Relaxed structures: GaAs0.8125P0.1875/AlP on AlP(110)

Each layer is strained to the substrate's lattice, and an alloy is one quasirandom cell.

Bulk GaAs0.8125P0.1875, strained in its (110) plane (GaAs0.8125P0.1875), relaxed in r2SCAN+rVV10:
{"group": "Pmm2", "cell": {"a": 7.726, "b": 8.059, "c": 10.926}, "sites": [["As", "1b", 0, 0.5, 0.1273], ["As", "1b", 0, 0.5, 0.627], ["As", "1c", 0.5, 0, 0.6266], ["As", "1d", 0.5, 0.5, 0.1269], ["As", "1d", 0.5, 0.5, 0.6265], ["As", "4i", 0.2487, 0.2472, 0.8778], ["As", "4i", 0.2492, 0.2473, 0.3756], ["Ga", "2e", 0.2445, 0, 0.5015], ["Ga", "2e", 0.25, 0, 0.005], ["Ga", "2f", 0.2489, 0.5, 0.9973], ["Ga", "2f", 0.2495, 0.5, 0.4962], ["Ga", "2g", 0, 0.2433, 0.746], ["Ga", "2g", 0, 0.2439, 0.2451], ["Ga", "2h", 0.5, 0.2431, 0.246], ["Ga", "2h", 0.5, 0.249, 0.7496], ["P", "1a", 0, 0, 0.1262], ["P", "1a", 0, 0, 0.6263], ["P", "1c", 0.5, 0, 0.1262]]}

A superlattice of the two layers (32 Al, 26 As, 32 Ga and 38 P atoms), relaxed in r2SCAN:
128
Lattice="7.7259 0 0 0 10.926 0 0 0 31.5695" pbc="T T T"
Ga 3.868 0.055 0.976
Ga 7.721 0.055 0.976
As 1.931 4.088 1.002
As 5.794 4.084 1.024
Ga 3.865 5.524 0.986
Ga 7.724 5.524 0.986
As 1.931 9.549 1.023
As 5.794 9.545 1.006
As 3.874 1.349 3.032
As 7.715 1.349 3.032
Ga 1.931 2.754 3.031
As 3.87 6.841 3.033
As 7.718 6.841 3.033
Ga 5.794 2.795 3.092
Ga 1.931 8.26 3.094
Ga 5.794 8.275 3.081
As 1.931 4.097 5.039
P 5.794 4.102 5.049
Ga 3.905 5.466 5.032
Ga 7.684 5.466 5.032
P 1.931 9.565 5.05
P 5.794 9.567 5.047
Ga 0.001 10.891 5.034
Ga 3.862 10.891 5.034
As 3.872 1.354 7.03
As 7.716 1.354 7.03
Ga 1.931 2.756 7.05
Ga 5.794 2.793 7.007
As 3.869 6.84 7.03
As 7.72 6.84 7.03
Ga 1.931 8.257 7.007
Ga 5.794 8.265 7.01
Ga 3.872 0.047 9.07
Ga 7.717 0.047 9.07
As 1.931 4.099 9.076
As 5.794 4.093 9.076
Ga 3.867 5.522 9.069
Ga 7.721 5.522 9.069
As 1.931 9.559 9.076
As 5.794 9.552 9.077
As 3.872 1.354 11.108
As 7.716 1.354 11.108
Ga 1.931 2.757 11.103
Ga 5.794 2.794 11.147
As 3.869 6.839 11.108
As 7.72 6.839 11.108
Ga 1.932 8.257 11.147
Ga 5.794 8.265 11.145
As 1.931 4.095 13.119
P 5.794 4.1 13.111
Ga 3.905 5.47 13.105
Ga 7.684 5.47 13.105
P 1.931 9.563 13.109
P 5.794 9.565 13.113
Ga 0.001 10.895 13.103
Ga 3.862 10.895 13.103
As 3.874 1.339 15.11
As 7.715 1.339 15.11
Ga 1.931 2.756 15.137
Ga 5.794 2.796 15.078
As 3.871 6.831 15.11
As 7.718 6.831 15.11
Ga 1.931 8.261 15.075
Ga 5.794 8.277 15.091
P 1.931 4.086 17.089
P 5.794 4.084 17.066
Al 3.864 5.435 17.108
Al 7.724 5.435 17.108
P 1.931 9.548 17.068
P 5.794 9.547 17.085
Al 3.866 10.892 17.118
Al 7.723 10.892 17.118
P 0.001 1.354 19.025
P 3.862 1.354 19.025
Al 1.931 2.714 19.012
Al 5.794 2.712 18.997
P 0.001 6.812 19.023
P 3.862 6.812 19.023
Al 1.931 8.174 18.997
Al 5.794 8.169 19.005
P 1.931 4.081 20.943
P 5.794 4.08 20.933
Al 0 5.445 20.949
Al 3.863 5.445 20.949
P 1.931 9.543 20.932
P 5.794 9.542 20.935
Al 0 10.908 20.948
Al 3.863 10.908 20.948
P 0 1.349 22.877
P 3.863 1.349 22.877
Al 1.931 2.714 22.872
Al 5.794 2.715 22.868
P 0 6.814 22.876
P 3.863 6.814 22.876
Al 1.931 8.179 22.868
Al 5.794 8.179 22.869
P 1.931 4.082 24.8
P 5.794 4.081 24.8
Al 0 5.447 24.806
Al 3.863 5.447 24.806
P 1.931 9.544 24.8
P 5.794 9.544 24.8
Al 0 10.909 24.806
Al 3.863 10.909 24.806
P 0 1.349 26.737
P 3.863 1.349 26.737
Al 1.931 2.713 26.728
Al 5.794 2.714 26.732
P 0 6.813 26.737
P 3.863 6.813 26.737
Al 1.931 8.178 26.732
Al 5.794 8.178 26.73
P 1.931 4.083 28.652
P 5.794 4.082 28.661
Al 0 5.441 28.665
Al 3.863 5.441 28.665
P 1.931 9.545 28.663
P 5.794 9.545 28.659
Al 0 10.905 28.667
Al 3.863 10.905 28.667
P 0.001 1.359 30.583
P 3.862 1.359 30.583
Al 1.931 2.704 30.566
Al 5.794 2.703 30.579
P 0.001 6.818 30.585
P 3.862 6.818 30.585
Al 1.931 8.165 30.581
Al 5.794 8.159 30.571
